Relaxed structures from a DFT study of one H2O molecule in hydrogenated amorphous silicon, with 10% H (modelled as H12Si108)

They can include metastable forms, forms that only their symmetry keeps from distorting, and reference structures, such as a clean host or a free molecule. Many lattices were held, and may come from another functional. Learned potentials proposed many of the starting structures, and made any amorphous part.

A cell of the film with one added H2O (14 H, 1 O and 108 Si atoms), relaxed in r2SCAN+rVV10:
123
Lattice="13.5731 0.2809 -0.1255 0.2768 13.2642 -0.0296 -0.1275 -0.0315 12.9481" pbc="T T T"
Si 12.755 11.524 0.017
Si 0.358 1.558 0.085
Si 2.944 10.119 0.079
H 12.348 10.1 0.141
H 11.326 1.037 0.17
Si 1.521 3.51 0.349
Si 7.293 3.377 0.485
Si 10.799 2.35 0.638
H 12.472 7.911 0.572
H 11.913 3.329 0.75
Si 8.748 8.703 1.035
Si 6.842 7.281 1.139
Si 0.283 7.326 1.161
Si 9.037 12.709 1.201
Si 3.367 2.342 1.281
Si 7.622 10.776 1.339
Si 7.167 1.166 1.424
H 11.895 5.92 1.83
Si 0.856 5.162 1.872
Si 3.114 5.788 1.886
Si 7.439 5.125 1.981
Si 2.93 11.338 2.121
Si 12.783 12.328 2.217
Si 0.182 0.789 2.381
H 11.408 9.564 2.422
Si 2.591 0.466 2.491
Si 10.331 8.584 2.774
Si 10.414 1.94 2.861
Si 10.539 12.861 2.944
Si 3.93 3.923 2.952
Si 11.166 6.402 3.033
Si 1.095 8.519 3.001
Si 5.692 8.084 3.081
Si 3.347 7.643 3.234
Si 0.921 10.804 3.298
Si 6.531 10.256 3.394
Si 9.293 5.186 3.471
Si 6.545 0.763 3.636
Si 5.972 4.592 3.726
Si 12.567 2.442 3.768
Si 4.432 11.065 3.879
Si 0.259 4.173 4.018
Si 4.318 0.112 4.156
Si 9.12 3.034 4.439
Si 8.786 12.793 4.594
Si 6.832 2.77 4.793
Si 6.351 6.631 4.821
Si 2.508 4.085 4.862
Si 12.568 6.155 4.91
Si 0.584 7.518 5.014
Si 9.562 8.921 4.978
Si 8.642 6.69 5.123
Si 2.676 6.527 5.226
Si 7.937 10.639 5.257
Si 1.18 11.096 5.643
Si 9.617 1.219 5.886
Si 11.961 1.473 5.883
Si 3.44 10.368 5.897
Si 4.405 0.678 6.41
Si 13.693 9.463 6.448
Si 11.354 9.02 6.558
Si 3.022 2.615 6.669
Si 3.552 8.113 6.694
Si 0.359 13.048 6.768
Si 5.585 7.168 6.915
Si 6.173 2.198 7.02
Si 11.622 6.712 7.021
Si 9.407 5.961 7.181
Si 6.825 10.777 7.4
Si 4.578 11.738 7.444
Si 1.359 1.541 7.811
Si 8.386 1.838 7.777
Si 11.559 2.648 7.915
Si 4.505 3.437 8.267
Si 9.55 3.836 8.273
Si 6.574 8.655 8.382
Si 10.225 9.564 8.534
Si 4.802 5.741 8.62
Si 8.705 7.718 8.574
H 6.108 0.381 8.804
Si 0.883 8.454 8.77
Si 3.172 7.603 8.943
Si 8.613 11.309 8.858
Si 13.428 12.734 8.85
Si 13.537 3.156 9.009
Si 12.78 7.147 9.09
Si 8.943 0.296 9.442
Si 3.277 11.529 9.429
Si 11.283 0.858 9.53
O 5.828 13.266 9.479
Si 1.671 0.208 9.667
H 4.856 0.672 9.654
Si 1.079 10.594 9.735
Si 0.266 4.972 10.113
Si 4.962 8.578 10.244
Si 11.333 8.632 10.392
Si 9.767 4.574 10.518
Si 6.371 5.597 10.456
Si 3.959 2.976 10.594
Si 8.517 6.532 10.55
Si 12.513 2.245 10.982
Si 8.312 10.476 11.039
Si 7.635 1.448 11.069
H 12.345 9.501 11.053
Si 6.187 3.416 11.243
Si 11.988 4.528 11.239
H 1.189 8.203 11.26
Si 4.388 10.554 11.309
Si 2.269 4.524 11.384
H 9.467 11.227 11.631
Si 9.299 8.39 11.711
Si 1.814 0.215 11.962
Si 5.452 7.033 12.025
Si 1.142 11.297 12
Si 9.031 2.99 12.126
H 11.629 12.164 12.083
Si 3.928 1.226 12.213
Si 6.439 11.234 12.238
Si 6.077 0.289 12.441
H 11.954 5.105 12.616
Si 3.328 6.253 12.578
Si 1.809 7.992 12.615
H 9.532 12.746 12.799

A cell of the film with one added H2O (14 H, 1 O and 108 Si atoms), relaxed in r2SCAN+rVV10:
123
Lattice="13.5731 0.2809 -0.1255 0.2768 13.2642 -0.0296 -0.1275 -0.0315 12.9481" pbc="T T T"
Si 12.769 11.457 -0.077
Si 2.951 10.065 -0.009
H 11.332 0.966 0.067
H 12.369 10.032 0.056
Si 1.544 3.452 0.247
Si 7.29 3.322 0.365
Si 10.79 2.278 0.517
H 12.484 7.855 0.477
H 11.894 3.271 0.608
Si 8.763 8.637 0.949
Si 6.851 7.225 1.041
Si 0.296 7.272 1.064
Si 9.04 12.656 1.08
Si 3.39 2.27 1.168
Si 7.641 10.715 1.25
Si 7.158 1.105 1.277
H 11.919 5.875 1.741
Si 0.877 5.109 1.765
Si 3.134 5.735 1.78
Si 7.451 5.069 1.87
Si 2.939 11.285 2.037
Si 12.796 12.275 2.12
Si 0.193 0.736 2.279
H 11.412 9.516 2.334
Si 2.6 0.414 2.401
Si 10.343 8.53 2.696
Si 10.422 1.913 2.75
Si 3.949 3.863 2.836
Si 10.539 12.835 2.821
Si 11.187 6.351 2.946
Si 1.105 8.46 2.911
Si 5.707 8.031 2.984
Si 3.363 7.588 3.134
Si 0.932 10.746 3.217
Si 6.547 10.201 3.308
Si 9.302 5.145 3.359
Si 6.541 0.722 3.502
Si 12.583 2.41 3.646
Si 5.987 4.535 3.621
Si 4.449 11.014 3.792
Si 0.285 4.126 3.908
Si 4.606 13.324 4.04
Si 9.122 3.006 4.327
Si 8.772 12.773 4.472
Si 6.836 2.712 4.696
Si 6.364 6.572 4.72
Si 2.534 4.025 4.752
Si 12.587 6.086 4.823
Si 0.604 7.449 4.923
Si 9.578 8.864 4.904
Si 8.655 6.637 5.026
Si 2.7 6.467 5.125
Si 7.964 10.605 5.158
H 11.407 11.848 5.34
Si 1.202 11.035 5.567
Si 9.638 1.196 5.752
Si 11.989 1.462 5.764
Si 3.47 10.32 5.824
O 11.058 11.601 6.214
Si 4.442 0.624 6.33
Si 11.373 8.939 6.479
Si 0.142 9.103 6.49
Si 3.055 2.563 6.563
Si 3.57 8.055 6.601
Si 0.401 13.029 6.659
Si 5.603 7.109 6.817
H 11.713 11.952 6.847
Si 6.205 2.113 6.941
Si 11.643 6.627 6.932
Si 9.425 5.887 7.079
Si 6.864 10.722 7.313
Si 4.627 11.699 7.365
Si 1.392 1.509 7.717
Si 8.413 1.762 7.66
Si 11.574 2.597 7.816
Si 4.54 3.368 8.166
Si 9.557 3.766 8.168
Si 6.596 8.594 8.282
Si 4.82 5.676 8.515
Si 8.717 7.632 8.487
Si 10.241 9.461 8.455
Si 0.91 8.393 8.679
Si 3.188 7.531 8.847
Si 8.65 11.225 8.771
Si 13.457 12.692 8.751
Si -0.023 2.827 9.033
Si 12.8 7.084 8.999
Si 8.955 0.219 9.316
Si 11.294 0.802 9.431
Si 3.331 11.515 9.357
Si 1.695 0.172 9.571
Si 1.123 10.549 9.626
Si 0.285 4.914 10.021
Si 4.976 8.514 10.137
Si 11.349 8.548 10.314
Si 9.776 4.494 10.413
Si 6.377 5.54 10.356
Si 3.963 2.896 10.471
Si 8.528 6.452 10.463
Si 7.61 1.379 10.905
Si 12.53 2.191 10.878
Si 8.331 10.389 10.946
H 12.356 9.427 10.97
Si 6.18 3.359 11.129
Si 11.997 4.47 11.138
H 1.197 8.156 11.164
Si 4.405 10.481 11.223
Si 2.294 4.46 11.277
H 9.479 11.142 11.548
Si 9.315 8.306 11.63
Si 1.811 0.157 11.867
Si 5.463 6.978 11.925
Si 1.154 11.239 11.898
Si 9.015 2.899 12
H 11.634 12.091 11.994
Si 3.929 1.155 12.077
Si 6.458 11.148 12.144
Si 6.069 0.206 12.287
H 11.962 5.05 12.514
Si 3.339 6.198 12.471
Si 1.819 7.938 12.516
H 9.535 12.683 12.679
Si 0.237 1.477 12.934

A cell of the film with one added H2O (14 H, 1 O and 108 Si atoms), relaxed in r2SCAN+rVV10:
123
Lattice="13.0923 -0.1068 0.4186 -0.1023 13.1515 -0.1951 0.4196 -0.1973 13.6696" pbc="T T T"
Si 6.4 7.109 0.1
H 3.511 3.313 0.326
Si 9.201 2.647 0.429
Si 2.086 5.996 0.361
H 6.93 0.473 0.45
Si 12.3 4.699 0.598
Si 4.527 8.495 0.644
Si 8.845 10.155 0.569
Si 4.96 10.796 0.664
Si 9.525 12.306 1.131
Si 11.375 2.691 1.386
Si 3.595 4.377 1.38
Si 5.903 5.064 1.354
Si 0.172 6.328 1.71
Si 3.113 11.765 1.718
Si 11.786 12.346 1.738
Si 6.855 10.594 1.848
Si 7.874 3.866 1.904
Si 9.313 5.779 2.043
Si 7.828 7.534 1.987
Si 12.934 10.201 1.955
Si 9.685 8.94 2.35
Si 11.901 8.193 2.615
Si 4.323 7.939 2.923
Si 8.088 12.172 2.923
Si 1.472 10.797 3.132
Si 3.326 0.646 3.157
Si 6.121 6.514 3.182
Si 2.829 3.037 3.306
Si 11.693 2.566 3.721
Si 5.854 9.511 3.725
Si 0.784 6.001 3.982
Si 1.223 12.981 3.978
Si 12.144 0.24 4.06
Si 7.802 2.948 4.092
Si 9.283 10.535 4.084
Si 0.611 3.633 4.224
Si 10.03 5.999 4.36
Si 7.372 0.673 4.51
Si 2.754 7.355 4.565
Si 5.054 0.15 4.823
Si 11.986 7.289 4.8
Si 9.927 3.716 4.88
Si 1.604 9.35 4.996
Si 7.726 9.181 5.178
Si 4.926 11.032 5.277
Si 10.646 12.056 5.265
Si 3.838 3.333 5.417
Si 6.369 6.119 5.468
Si 6.203 3.828 5.554
Si 8.515 7.104 5.885
Si 1.991 12.816 6.161
Si 8.796 0.06 6.3
Si 4.314 6.859 6.417
Si 2.885 10.68 6.382
Si 3.898 1.227 6.532
Si 12.669 8.76 6.526
Si 6.431 10.177 6.839
Si 12.928 3.357 6.946
Si 11.639 10.881 7.05
Si 10.563 3.542 7.111
Si 3.143 4.89 7.063
Si 8.978 1.921 7.711
Si 6.958 3.236 7.696
Si 7.92 11.688 7.702
Si 0.892 5.233 7.775
Si 13.227 12.462 7.897
Si 5.454 8.349 7.996
Si 9.229 7.907 8.123
Si 9.674 10.266 8.269
Si 5.171 1.913 8.395
Si 13.022 7.265 8.398
Si 13.069 1.576 8.451
Si 2.469 10.181 8.689
H 4.523 6.228 8.823
Si 3.631 3.55 8.941
H 7.502 12.523 8.858
Si 10.281 4.708 9.156
Si 7.249 7.251 9.24
H 5.484 0.915 9.445
H 5.326 12.059 9.364
Si 1.656 2.445 9.48
Si 6.808 4.929 9.489
Si 10.924 6.911 9.475
Si 1.068 11.879 9.48
Si 1.355 8.277 9.613
Si 4.311 9.29 9.759
Si 9.203 1.589 9.994
Si 0.752 4.505 10.148
Si 4.51 5.412 10.097
Si 11.543 1.563 10.216
Si 5.638 11.047 10.408
H 3.695 0.325 10.495
H 7.11 10.814 10.457
Si 10.016 10.77 10.524
Si 8.567 3.864 10.562
Si 2.235 0.571 10.699
Si 11.627 3.76 10.831
Si 3.33 7.433 10.818
Si 12.297 11.055 11.107
Si 9.406 -0.217 11.505
Si 7.341 7.89 11.599
H 6.279 8.936 11.768
Si 13.064 8.963 11.842
O 5.923 2.574 11.899
Si 11.129 7.545 11.901
Si 11.73 0.044 12.048
H 5.735 1.624 11.956
Si 9.348 9.064 12.057
Si 9.916 4.067 12.442
Si 1.483 4.469 12.399
Si 4.834 11.776 12.437
H 2.13 3.123 12.474
H 5.482 2.949 12.677
H 5.248 0.065 12.911
Si 1.934 0.55 12.985
Si 3.052 7.837 13.103
Si 1.412 9.536 13.231
Si 2.614 11.563 13.194
Si 8.767 0.341 13.638
Si 10.888 5.808 13.603
H 2.935 1.373 13.725
Si 12.818 0.653 14.027

A cell of the film with one added H2O (14 H, 1 O and 108 Si atoms), relaxed in r2SCAN+rVV10:
123
Lattice="13.0923 -0.1068 0.4186 -0.1023 13.1515 -0.1951 0.4196 -0.1973 13.6696" pbc="T T T"
Si 6.388 7.119 0.104
H 7.006 0.294 0.345
H 3.497 3.334 0.32
Si 9.179 2.639 0.431
Si 2.07 6.001 0.364
Si 12.285 4.692 0.598
Si 4.519 8.511 0.641
Si 8.833 10.145 0.568
Si 4.944 10.817 0.657
H 4.917 1.842 0.865
Si 9.547 12.282 1.14
Si 5.882 5.073 1.345
Si 11.357 2.684 1.384
Si 3.577 4.389 1.383
H 6.058 1.01 1.467
O 5.374 1.664 1.703
Si 0.152 6.326 1.706
Si 3.102 11.777 1.731
Si 11.799 12.337 1.743
Si 6.841 10.602 1.84
Si 7.847 3.869 1.897
Si 9.3 5.769 2.038
Si 7.82 7.529 1.989
Si 12.936 10.193 1.957
Si 9.671 8.936 2.354
Si 11.888 8.194 2.613
Si 4.311 7.947 2.919
Si 8.079 12.179 2.915
Si 1.463 10.802 3.14
Si 3.297 0.652 3.164
Si 6.107 6.517 3.176
Si 2.804 3.033 3.305
Si 11.678 2.561 3.72
Si 5.839 9.519 3.72
Si 0.768 5.999 3.978
Si 1.198 12.982 3.988
Si 12.126 0.234 4.066
Si 7.782 2.948 4.083
Si 9.265 10.536 4.081
Si 0.597 3.631 4.22
Si 10.019 5.998 4.352
Si 7.349 0.673 4.509
Si 2.74 7.352 4.558
Si 5.03 0.147 4.824
Si 11.973 7.289 4.797
Si 9.909 3.715 4.871
Si 1.593 9.347 4.994
Si 7.708 9.181 5.173
Si 4.913 11.032 5.28
Si 10.627 12.054 5.263
Si 3.819 3.326 5.416
Si 6.184 3.826 5.545
Si 6.353 6.117 5.461
Si 8.5 7.103 5.874
Si 1.974 12.803 6.166
Si 8.776 0.052 6.295
Si 4.301 6.857 6.412
Si 2.874 10.671 6.382
Si 3.878 1.219 6.539
Si 12.657 8.758 6.522
Si 6.417 10.171 6.84
Si 12.917 3.354 6.939
Si 11.625 10.877 7.044
Si 10.552 3.538 7.1
Si 3.128 4.89 7.055
Si 8.966 1.917 7.697
Si 6.945 3.232 7.685
Si 7.906 11.682 7.702
Si 0.879 5.229 7.77
Si 13.212 12.452 7.904
Si 5.441 8.342 7.995
Si 9.214 7.898 8.115
Si 9.661 10.256 8.257
Si 13.069 1.572 8.439
Si 5.16 1.912 8.393
Si 13.01 7.261 8.395
Si 2.462 10.171 8.688
H 4.53 6.215 8.818
Si 3.615 3.551 8.93
H 7.49 12.518 8.858
Si 10.281 4.703 9.149
Si 7.237 7.248 9.244
H 5.306 12.051 9.35
H 5.476 0.949 9.477
Si 1.646 2.442 9.476
Si 6.799 4.922 9.481
Si 10.911 6.91 9.473
Si 1.064 11.869 9.481
Si 1.345 8.27 9.611
Si 4.303 9.284 9.76
Si 9.21 1.583 9.974
Si 0.748 4.504 10.145
Si 4.496 5.409 10.097
Si 11.55 1.567 10.205
Si 5.622 11.048 10.403
H 3.682 0.321 10.489
Si 10.025 10.746 10.508
H 7.095 10.819 10.453
Si 8.572 3.86 10.553
Si 2.224 0.567 10.696
Si 11.625 3.76 10.83
Si 3.321 7.43 10.818
Si 12.298 11.04 11.105
Si 9.331 12.914 11.261
Si 7.331 7.89 11.602
H 6.274 8.943 11.762
Si 13.06 8.951 11.846
Si 11.119 7.538 11.901
Si 11.748 0.04 12.027
Si 9.341 9.059 12.055
Si 9.912 4.058 12.442
Si 1.47 4.472 12.401
Si 4.824 11.801 12.426
H 2.118 3.127 12.473
H 5.24 0.099 12.842
Si 1.924 0.55 12.983
Si 3.046 7.837 13.103
Si 1.411 9.537 13.231
Si 2.61 11.567 13.201
Si 8.85 0.298 13.593
Si 10.875 5.804 13.604
H 2.922 1.379 13.722
Si 12.808 0.649 14.025

A cell of the film with one added H2O (14 H, 1 O and 108 Si atoms), relaxed in r2SCAN+rVV10:
123
Lattice="13.0923 -0.1068 0.4186 -0.1023 13.1515 -0.1951 0.4196 -0.1973 13.6696" pbc="T T T"
Si 6.282 7.311 0.144
H 3.538 3.325 0.3
Si 2.098 6.015 0.34
H 6.955 0.45 0.43
Si 9.235 2.614 0.454
Si 8.873 10.171 0.549
Si 12.349 4.669 0.596
Si 4.426 8.618 0.711
Si 4.966 10.887 0.659
Si 9.554 12.308 1.124
Si 3.611 4.394 1.342
Si 5.894 5.141 1.293
Si 11.41 2.672 1.391
Si 0.186 6.341 1.69
Si 3.114 11.827 1.7
Si 11.814 12.352 1.723
Si 7.867 3.91 1.841
Si 6.869 10.597 1.816
Si 12.954 10.207 1.935
Si 9.31 5.812 1.99
Si 7.814 7.57 1.976
Si 9.691 8.948 2.336
Si 11.909 8.203 2.592
Si 8.098 12.173 2.898
Si 4.317 7.954 2.954
Si 3.321 0.694 3.136
Si 1.495 10.812 3.108
Si 6.124 6.525 3.168
Si 2.845 3.074 3.283
Si 11.722 2.568 3.717
Si 5.878 9.521 3.706
Si 12.165 0.243 4.048
Si 7.808 2.968 4.033
Si 0.79 6.014 3.965
Si 1.241 12.994 3.964
Si 9.297 10.54 4.064
Si 0.634 3.649 4.206
Si 10.028 6.014 4.325
Si 7.376 0.69 4.458
Si 2.75 7.366 4.579
Si 5.061 0.17 4.783
Si 9.938 3.728 4.836
Si 11.989 7.298 4.777
Si 1.61 9.367 4.979
Si 7.741 9.188 5.163
Si 4.942 11.052 5.238
Si 10.665 12.053 5.235
Si 3.853 3.343 5.398
Si 6.374 6.125 5.45
Si 6.219 3.834 5.514
Si 8.519 7.109 5.875
Si 2.019 12.809 6.138
Si 8.805 0.051 6.235
Si 4.322 6.864 6.407
Si 2.913 10.679 6.356
Si 3.914 1.231 6.508
Si 12.675 8.767 6.504
Si 6.436 10.194 6.808
Si 12.957 3.359 6.917
Si 3.162 4.897 7.047
Si 11.643 10.882 7.028
Si 10.592 3.536 7.065
Si 0.158 12.555 7.444
Si 9.013 1.899 7.636
Si 6.993 3.214 7.64
Si 0.911 5.237 7.749
Si 7.929 11.701 7.665
Si 5.458 8.363 7.956
Si 9.208 7.915 8.132
Si 9.678 10.273 8.248
Si 13.127 1.566 8.402
Si 5.204 1.909 8.36
Si 13.028 7.266 8.377
Si 2.49 10.174 8.661
H 4.618 6.187 8.818
H 7.499 12.556 8.801
Si 3.67 3.554 8.911
Si 10.326 4.692 9.117
Si 7.204 7.309 9.259
H 5.312 12.065 9.336
H 5.514 0.941 9.44
Si 1.705 2.437 9.436
Si 6.883 4.902 9.424
Si 1.093 11.876 9.447
Si 10.926 6.91 9.458
Si 1.381 8.269 9.585
Si 4.335 9.299 9.734
Si 9.275 1.49 9.897
Si 0.815 4.497 10.114
Si 4.568 5.388 10.102
Si 11.605 1.525 10.162
H 7.136 10.865 10.382
Si 5.658 11.058 10.382
H 3.719 0.312 10.466
Si 8.659 3.713 10.483
Si 10.046 10.772 10.499
Si 2.262 0.565 10.666
Si 11.706 3.725 10.756
Si 3.374 7.434 10.792
Si 12.324 11.055 11.07
Si 9.335 12.914 11.293
O 8.409 6.214 11.631
Si 7.285 8.025 11.64
H 7.728 5.528 11.775
Si 13.093 8.972 11.81
H 6.307 9.184 11.757
Si 11.169 7.562 11.88
Si 11.759 0.038 12.021
Si 9.371 9.095 12.042
H 9.085 6.031 12.331
H 2.181 3.138 12.442
Si 10.05 3.914 12.404
Si 1.516 4.474 12.373
Si 4.86 11.829 12.404
H 5.247 0.129 12.822
Si 1.956 0.56 12.952
Si 3.051 7.856 13.076
Si 1.422 9.555 13.202
Si 2.64 11.576 13.165
Si 8.792 0.323 13.621
Si 10.948 5.76 13.573
H 2.947 1.394 13.691
Si 12.843 0.648 14.003

A cell of the film with one added H2O (14 H, 1 O and 108 Si atoms), relaxed in r2SCAN+rVV10:
123
Lattice="13.0923 -0.1068 0.4186 -0.1023 13.1515 -0.1951 0.4196 -0.1973 13.6696" pbc="T T T"
Si 6.392 7.092 0.116
H 3.466 3.291 0.285
Si 2.041 6 0.35
H 6.918 0.527 0.435
Si 9.182 2.693 0.391
Si 12.289 4.658 0.609
Si 4.532 8.504 0.612
Si 4.912 10.822 0.643
Si 8.677 10.2 0.672
Si 9.463 12.337 1.175
Si 3.544 4.347 1.338
Si 5.843 5.043 1.339
Si 11.341 2.664 1.37
Si 0.126 6.324 1.695
Si 3.072 11.782 1.708
Si 11.737 12.313 1.736
Si 7.808 3.828 1.903
Si 12.894 10.175 1.881
Si 6.724 10.653 1.937
Si 7.792 7.493 2.024
Si 9.249 5.713 2.112
Si 9.57 8.973 2.418
Si 11.791 8.201 2.49
Si 4.255 7.932 2.888
Si 8.015 12.207 2.957
Si 1.413 10.805 3.079
Si 3.276 0.635 3.172
Si 6.037 6.493 3.163
Si 2.79 3.025 3.283
Si 11.636 2.534 3.697
Si 5.723 9.523 3.748
Si 0.715 5.988 3.97
Si 1.164 12.966 3.982
Si 12.08 0.208 4.062
Si 7.743 2.912 4.092
Si 9.164 10.549 4.131
Si 0.564 3.607 4.179
Si 9.977 5.97 4.379
Si 2.686 7.342 4.535
Si 7.296 0.659 4.567
Si 11.925 7.301 4.717
Si 4.986 0.121 4.849
Si 9.867 3.677 4.853
Si 1.565 9.36 4.922
Si 7.593 9.187 5.159
Si 4.849 11.014 5.337
Si 10.579 12.032 5.285
Si 3.794 3.291 5.402
Si 6.259 6.084 5.441
Si 6.153 3.798 5.549
Si 8.379 7.098 5.77
Si 1.913 12.789 6.168
Si 8.707 -0.035 6.334
Si 4.234 6.848 6.411
Si 12.637 8.776 6.424
Si 2.798 10.651 6.384
Si 3.82 1.196 6.544
Si 12.909 3.282 6.901
Si 6.352 10.125 6.887
Si 10.539 3.321 7.028
Si 3.111 4.852 7.031
Si 11.582 10.848 7.06
Si 8.909 1.804 7.723
Si 6.924 3.181 7.682
Si 0.869 5.181 7.706
Si 7.867 11.6 7.75
Si 9.085 7.876 7.922
Si 13.162 12.421 7.919
Si 5.397 8.289 8.029
Si 13.063 7.247 8.22
Si 9.642 10.191 8.307
Si 5.127 1.871 8.385
Si 13.035 1.541 8.453
Si 2.39 10.116 8.678
H 4.523 6.171 8.807
Si 10.858 6.681 8.8
Si 3.596 3.52 8.913
H 7.465 12.451 8.899
Si 10.254 4.494 9.01
Si 7.241 7.197 9.252
H 5.249 11.978 9.323
H 5.434 0.902 9.467
Si 1.621 2.426 9.463
Si 6.777 4.878 9.474
Si 1.026 11.838 9.491
Si 1.262 8.221 9.598
Si 4.23 9.236 9.766
Si 9.181 1.525 10.01
Si 0.731 4.509 10.099
Si 4.471 5.369 10.09
Si 11.52 1.553 10.233
H 7.034 10.724 10.399
Si 5.568 10.998 10.397
H 3.646 0.31 10.494
Si 8.559 3.833 10.546
O 10.85 7.074 10.537
Si 9.998 10.668 10.59
Si 2.185 0.552 10.69
Si 11.615 3.763 10.8
Si 3.255 7.374 10.804
H 11.576 7.574 11.06
Si 12.277 11.011 11.139
H 10.326 6.564 11.202
Si 9.275 12.857 11.321
Si 7.418 7.845 11.631
H 6.38 8.923 11.754
Si 13.1 8.966 11.924
Si 11.697 0.006 12.042
Si 9.381 9.051 12.243
H 2.1 3.15 12.425
Si 9.931 4.162 12.421
Si 1.441 4.49 12.365
Si 4.859 11.842 12.416
H 5.324 0.125 12.824
Si 1.881 0.57 12.973
Si 3.058 7.824 13.085
Si 1.508 9.597 13.204
Si 2.651 11.629 13.177
Si 11.343 8.149 13.312
Si 8.757 0.365 13.628
H 2.857 1.43 13.702
Si 10.884 5.839 13.758
Si 12.766 0.615 14.026

A cell of the film with one added H2O (14 H, 1 O and 108 Si atoms), relaxed in r2SCAN+rVV10:
123
Lattice="13.5812 -0.2064 0.2481 -0.2071 13.0532 -0.1402 0.2477 -0.1381 13.3765" pbc="T T T"
O 7.979 5.501 0.118
Si 1.185 11.13 0.077
Si 12.265 0.327 0.349
Si 8.393 11.32 0.631
Si 2.16 7.136 0.684
H 5.822 4.266 0.945
Si 4.774 9.824 0.871
H 10.503 5.143 1.046
H 2.169 3.407 1.08
Si 3.272 11.653 1.118
Si 4.062 0.872 1.252
Si 10.453 12.122 1.415
Si 8.184 2.105 1.845
Si 0.074 1.052 1.903
Si 2.158 2.17 1.922
Si 7.67 8.271 2.014
Si 3.866 8.005 2.091
Si 11.75 8.541 2.053
Si 6.735 10.511 2.067
Si 0.223 11.804 2.128
Si 0.348 7.563 2.304
Si 6.011 4.689 2.369
Si 10.132 5.24 2.493
Si 5.989 1.277 2.624
Si 11.719 10.763 2.837
Si 9.882 0.793 2.872
Si 5.817 6.933 2.852
Si 9.812 7.528 2.933
Si 8.185 4.118 3.077
Si 2.171 11.137 3.136
Si 11.97 1.817 3.526
Si 2.124 8.795 3.461
Si 6.265 12.283 3.553
Si 4.987 3.131 3.816
Si 11.825 4.164 3.79
Si 0.07 5.846 3.895
Si 2.674 3.006 4.05
Si 8.407 12.635 4.328
Si 2.328 5.324 4.44
Si 9.566 8.293 5.109
Si 11.495 11.507 5.055
Si 2.73 12.183 5.106
Si 5.894 6.488 5.19
Si 9.29 10.654 5.338
Si 8.571 4.47 5.454
Si 5.032 11.858 5.483
Si 12.08 0.764 5.616
Si 2.349 1.359 5.72
Si 2.51 8.612 5.787
Si 10.737 3.918 5.86
Si 5.425 4.194 5.901
Si 8.051 6.678 6.071
Si 12.912 6.665 6.143
Si 8.343 0.925 6.346
Si 11.519 8.445 6.442
Si 4.661 7.933 6.527
Si 12.857 10.418 6.534
Si 1.671 10.695 6.534
Si 5.709 9.95 6.641
Si 7.253 3.005 6.747
Si 0.269 1.587 6.775
Si 10.417 1.843 6.826
Si 2.024 5.248 6.797
Si 1.166 7.393 7.195
Si 7.933 10.285 7.247
Si 12.016 4.978 7.428
Si 0.332 3.847 7.554
Si 3.487 1.245 7.746
Si 5.011 12.793 7.652
Si 4.088 4.826 7.769
Si 8.139 12.441 7.976
Si 7.565 6.59 8.403
Si 12.182 11.496 8.507
Si 5.153 6.75 8.618
Si 4.669 10.672 8.635
Si 10.821 8.198 8.664
Si 2.333 10.77 8.802
Si 8.533 8.674 8.893
Si 7.156 2.623 9.082
Si 4.091 2.964 9.138
Si 10.14 12.525 9.074
Si 13.631 0.346 9.16
Si 10.463 1.862 9.215
Si 0.974 8.788 9.163
Si 2.263 0.145 9.449
Si 6.744 0.395 9.378
Si 11.173 6.007 9.355
H 5.72 3.219 9.56
Si 12.372 9.525 9.739
Si 0.272 3.991 9.889
Si 9.011 5.417 9.997
Si 12.428 1.978 10.433
Si 8.85 3.109 10.581
H 0.364 12.454 10.744
Si 5.726 10.477 10.76
Si 3.189 1.802 10.991
Si 12.829 5.713 11.006
Si 4.702 6.885 11.029
Si 8.013 9.633 10.953
Si 9.649 11.395 11.037
Si 1.075 7.434 11.058
H 8.782 6.3 11.187
Si 6.152 12.699 11.399
H 5.945 6.192 11.524
Si 1.872 3.668 11.557
Si 11.658 10.281 11.794
Si 2.719 5.889 11.895
Si 4.414 9.034 12.054
H 12.255 5.267 12.31
Si 13.427 11.72 12.283
Si 8.308 12.789 12.338
Si 4.933 1.269 12.453
H 5.772 2.514 12.475
H 11.345 7.259 12.528
Si 11.546 1.981 12.651
H 0.95 3.458 12.716
Si 2.048 8.875 12.681
Si 9.167 1.982 12.814
H 7.47 5.633 12.95
H 8.997 5.717 13.024
Si 11.063 8.546 13.231
Si 8.713 8.941 13.187
H 12.05 3.237 13.283
